Relaxed structures from a DFT study of these cases:
- the reaction Hacac → acac* + H* (by O-H scission, opening one of the surface's Si-O bonds; Hacac = acetylacetone (enol)) on methylated amorphous SiO2 (a model of SiOCH), with 2.8 Si-CH3 and 1.4 OH per nm²
- the reaction OH* + Hacac → acac* + H2O (Hacac = acetylacetone (enol)) on methylated amorphous SiO2 (a model of SiOCH), with 2.8 Si-CH3 and 1.4 OH per nm²
- acetylacetone (enol) adsorbed on methylated amorphous SiO2 (a model of SiOCH), with 2.8 Si-CH3 and 1.4 OH per nm²

They can include metastable forms and reference structures, such as a clean host or a free molecule. Learned potentials proposed many of the starting structures, and made any amorphous part.

A slab (C9H26O57Si29), relaxed in r2SCAN+rVV10 with the first 34 atoms held:
121
Lattice="12.0481 0 0 -0.1842 12.0409 0 0 0 32.5" pbc="T T F"
H 6.495 8.504 6
H 1.397 2.37 6.221
H 5.891 4.253 6.189
H 11.44 11.547 6.236
O 0.269 11.59 6.618
O 0.771 2.226 6.933
O 8.161 3.645 7.092
H 10.634 4.226 7.212
Si 6.606 3.958 7.436
Si 6.571 8.685 7.449
Si 0.771 0.764 7.654
O 7.192 10.182 7.744
H 2.94 4.14 7.884
Si 9.444 3.98 8.027
O 5.941 2.668 8.148
O 7.549 7.546 8.092
O 5.076 8.57 8.086
O 2.237 0.405 8.21
O 6.488 5.182 8.481
O 9.145 0.083 8.704
O 11.695 0.874 8.784
O 9.067 5.368 8.81
O 3.884 10.753 8.875
O 9.703 2.679 8.951
Si 7.654 6.183 8.968
Si 7.948 10.878 9
Si 3.326 0.06 9.346
Si 10.2 1.178 9.301
Si 4.285 9.267 9.312
O 8.806 9.659 9.647
O 2.968 8.441 9.835
O 6.863 11.426 10.101
O 5.329 9.28 10.562
O 2.308 11.819 10.685
Si 2.996 4.293 9.336
O 2.98 5.888 9.49
O 4.474 1.163 9.662
Si 5.361 2.519 9.669
O 4.373 3.746 9.988
O 1.785 3.583 10.148
O 7.309 6.468 10.515
Si 2.835 7.03 10.592
O 6.529 2.633 10.813
O 10.328 1.09 10.902
Si 9.208 9.487 11.212
O 1.398 6.829 11.32
O 10.687 10.036 11.476
O 11.741 3.251 11.59
O 4.131 7.036 11.586
Si 1.315 3.317 11.685
O 9.021 7.975 11.723
Si 7.097 11.473 11.713
Si 10.464 2.334 11.93
O 9.042 3.166 11.85
Si 4.969 8.401 11.918
Si 7.583 2.424 12.032
Si 7.677 7.095 11.951
Si 2.014 0.304 12.129
O 7.932 0.855 12.065
O 8.187 10.364 12.097
O 2.012 1.932 12.197
O 0.318 11.855 12.341
O 6.411 7.968 12.517
O 1.738 4.598 12.612
O 5.868 11.267 12.743
Si 1.175 6.122 12.776
Si 11.45 10.612 12.775
O 3.986 9.251 12.878
O 8.001 5.963 13.031
O 0.302 9.367 13.271
O 2.748 11.621 13.253
O 10.69 1.792 13.415
O 11.727 6.096 13.408
O 7.088 2.765 13.54
H 9.276 3.907 13.781
O 1.945 7.177 13.765
O 10.416 11.224 13.891
Si 3.357 10.286 13.957
Si 1.144 8.488 14.346
Si 5.964 11.253 14.406
Si 10.289 0.678 14.496
Si 8.504 5.791 14.573
O 9.163 4.297 14.657
H 7.032 9.115 14.731
H 8.269 10.362 14.703
O 6.218 0.738 14.92
O 8.761 0.997 14.881
Si 7.374 1.874 14.912
O 0.916 2.655 14.89
H 3.346 3.291 14.926
O 9.707 6.843 14.928
O 2.269 9.512 14.89
Si 11.297 6.5 14.967
O 4.527 10.734 14.954
H 3.845 1.58 15.075
C 7.266 10.131 15.052
C 1.755 1.954 15.435
H 6.227 5.506 15.43
O 0.053 7.891 15.378
C 3.205 2.366 15.483
C 7.106 6.078 15.73
H 6.838 7.136 15.717
O 11.128 0.8 15.886
H 11.357 4.25 15.966
C 1.442 0.678 16.084
H 7.253 10.159 16.145
H 0.805 5.136 16.246
C 11.765 5.229 16.203
C 0.21 0.16 16.272
H 11.244 10.243 16.347
H 2.272 0.104 16.479
H 3.515 2.506 16.524
C 7.212 2.788 16.492
H 6.312 3.405 16.505
H 8.075 3.411 16.709
H 7.361 5.814 16.757
C 11.812 10.923 16.987
H 11.415 5.54 17.191
H 7.11 2.04 17.281
H 0.686 10.435 17.292
H 11.194 11.122 17.866

A slab (C4H20O56Si29), relaxed in r2SCAN+rVV10 with the first 34 atoms held:
109
Lattice="12.0481 0 0 -0.1842 12.0409 0 0 0 32.5" pbc="T T F"
H 6.495 8.504 6
H 1.397 2.37 6.221
H 5.891 4.253 6.189
H 11.44 11.547 6.236
O 0.269 11.59 6.618
O 0.771 2.226 6.933
O 8.161 3.645 7.092
H 10.634 4.226 7.212
Si 6.606 3.958 7.436
Si 6.571 8.685 7.449
Si 0.771 0.764 7.654
O 7.192 10.182 7.744
H 2.94 4.14 7.884
Si 9.444 3.98 8.027
O 5.941 2.668 8.148
O 7.549 7.546 8.092
O 5.076 8.57 8.086
O 2.237 0.405 8.21
O 6.488 5.182 8.481
O 9.145 0.083 8.704
O 11.695 0.874 8.784
O 9.067 5.368 8.81
O 3.884 10.753 8.875
O 9.703 2.679 8.951
Si 7.654 6.183 8.968
Si 7.948 10.878 9
Si 3.326 0.06 9.346
Si 10.2 1.178 9.301
Si 4.285 9.267 9.312
O 8.806 9.659 9.647
O 2.968 8.441 9.835
O 6.863 11.426 10.101
O 5.329 9.28 10.562
O 2.308 11.819 10.685
Si 3.013 4.296 9.332
O 3.007 5.891 9.472
O 4.473 1.163 9.663
Si 5.367 2.515 9.67
O 4.382 3.744 9.991
O 1.8 3.594 10.151
O 7.305 6.467 10.515
Si 2.849 7.024 10.582
O 6.539 2.631 10.807
O 10.324 1.084 10.904
Si 9.202 9.481 11.211
O 1.41 6.795 11.296
O 10.683 10.025 11.473
O 11.729 3.253 11.553
O 4.137 7.032 11.582
Si 1.3 3.313 11.669
O 9.018 7.969 11.722
Si 7.093 11.467 11.714
Si 10.469 2.323 11.936
O 9.045 3.15 11.881
Si 4.968 8.402 11.918
Si 7.577 2.414 12.038
Si 7.672 7.093 11.952
Si 2.008 0.294 12.132
O 7.928 0.848 12.062
O 8.184 10.358 12.097
O 1.97 1.928 12.218
O 0.318 11.831 12.333
O 6.408 7.969 12.518
O 1.69 4.573 12.643
O 5.865 11.26 12.744
Si 1.161 6.12 12.757
Si 11.442 10.596 12.775
O 3.971 9.248 12.866
O 7.995 5.963 13.033
O 0.287 9.347 13.272
O 2.735 11.619 13.265
O 10.766 1.795 13.421
O 11.702 6.124 13.36
O 7.065 2.763 13.537
H 9.217 3.894 13.732
O 1.936 7.165 13.75
O 10.422 11.222 13.892
Si 3.353 10.279 13.957
Si 1.137 8.474 14.345
Si 5.963 11.247 14.411
Si 10.308 0.679 14.502
O 9.171 4.279 14.618
Si 8.501 5.771 14.572
H 7.045 9.113 14.743
H 8.273 10.369 14.706
O 8.766 1.007 14.821
O 6.215 0.731 14.924
Si 7.371 1.865 14.905
Si 11.298 6.483 14.937
O 9.707 6.812 14.948
O 2.257 9.506 14.882
O 4.53 10.711 14.949
C 7.272 10.133 15.057
O 0.056 7.86 15.378
H 6.238 5.449 15.455
C 7.108 6.045 15.735
H 6.818 7.098 15.707
H 11.454 4.166 15.75
O 11.127 0.857 15.886
H 11.909 0.323 16.032
H 0.872 5.102 16.113
C 11.828 5.138 16.072
H 7.263 10.167 16.149
C 7.243 2.764 16.495
H 6.324 3.346 16.554
H 8.095 3.41 16.686
H 7.381 5.806 16.763
H 11.469 5.328 17.086
H 7.2 2.002 17.278

A slab (C9H28O58Si29), relaxed in r2SCAN+rVV10 with the first 34 atoms held:
124
Lattice="12.0481 0 0 -0.1842 12.0409 0 0 0 32.5" pbc="T T F"
H 6.495 8.504 6
H 1.397 2.37 6.221
H 5.891 4.253 6.189
H 11.44 11.547 6.236
O 0.269 11.59 6.618
O 0.771 2.226 6.933
O 8.161 3.645 7.092
H 10.634 4.226 7.212
Si 6.606 3.958 7.436
Si 6.571 8.685 7.449
Si 0.771 0.764 7.654
O 7.192 10.182 7.744
H 2.94 4.14 7.884
Si 9.444 3.98 8.027
O 5.941 2.668 8.148
O 7.549 7.546 8.092
O 5.076 8.57 8.086
O 2.237 0.405 8.21
O 6.488 5.182 8.481
O 9.145 0.083 8.704
O 11.695 0.874 8.784
O 9.067 5.368 8.81
O 3.884 10.753 8.875
O 9.703 2.679 8.951
Si 7.654 6.183 8.968
Si 7.948 10.878 9
Si 3.326 0.06 9.346
Si 10.2 1.178 9.301
Si 4.285 9.267 9.312
O 8.806 9.659 9.647
O 2.968 8.441 9.835
O 6.863 11.426 10.101
O 5.329 9.28 10.562
O 2.308 11.819 10.685
Si 2.928 4.275 9.331
O 4.442 1.186 9.65
Si 5.314 2.546 9.648
O 2.714 5.839 9.632
O 1.761 3.377 10.016
O 4.339 3.792 9.957
O 7.34 6.445 10.526
Si 2.904 7.048 10.663
O 6.462 2.633 10.788
O 10.299 1.115 10.918
Si 9.189 9.49 11.223
O 4.337 6.966 11.43
O 11.689 3.281 11.471
Si 1.265 3.222 11.554
O 10.651 10.046 11.581
O 8.938 3.22 11.696
O 1.703 7.014 11.746
O 9.059 7.966 11.704
Si 7.072 11.491 11.713
Si 10.368 2.444 11.857
Si 5.062 8.352 11.89
Si 7.516 2.464 11.996
Si 7.743 7.058 11.958
Si 1.954 0.248 12.121
O 7.873 0.887 12.101
O 8.138 10.352 12.088
O 1.903 1.87 12.196
O 1.799 4.455 12.442
O 0.255 11.842 12.39
O 6.491 7.951 12.529
O 5.811 11.26 12.7
O 4.007 9.108 12.857
Si 11.213 10.786 12.901
O 8.115 5.941 13.042
Si 1.532 5.959 12.98
O 2.703 11.53 13.202
O 10.542 2.132 13.434
O 6.982 2.87 13.469
O 0.024 6.081 13.545
O 10.076 11.586 13.746
O 11.849 9.686 13.873
Si 3.323 10.183 13.865
O 2.627 6.215 14.147
H 9.627 3.809 14.22
Si 5.874 11.298 14.363
Si 10.124 0.977 14.497
H 2.719 7.111 14.488
Si 8.612 5.802 14.591
H 7.125 9.253 14.665
O 2.188 9.373 14.673
O 6.095 0.799 14.823
H 8.223 10.621 14.789
Si 7.161 2.027 14.878
O 9.074 4.263 14.867
O 9.906 6.767 14.853
O 4.467 10.674 14.883
O 8.631 1.304 14.992
Si 11.491 6.442 15.029
C 7.23 10.267 15.053
Si 0.662 9.259 15.179
H 6.324 5.771 15.47
O 0.187 7.786 15.572
C 7.254 6.276 15.733
H 7.079 7.351 15.667
O 11.132 1.039 15.764
H 11.734 0.292 15.867
H 11.541 4.126 15.907
H 7.13 10.237 16.141
C 11.863 5.111 16.244
H 5.823 3.537 16.259
O 0.14 10.346 16.333
C 6.742 2.966 16.397
H 0.895 5.082 16.41
H 7.536 3.635 16.713
H 7.494 6.044 16.772
H 9.652 10.368 16.997
H 6.558 2.237 17.189
H 11.378 5.311 17.202
O 2.128 8.692 17.187
C 11.67 10.05 17.549
H 10.41 11.763 17.737
C 10.343 10.674 17.788
C 1.552 8.673 18.271
C 0.249 9.279 18.464
H 9.94 10.381 18.755
H 3.162 7.623 19.205
H 11.8 9.138 19.415
C 2.178 8.002 19.465
H 1.542 7.177 19.796
H 2.253 8.701 20.301
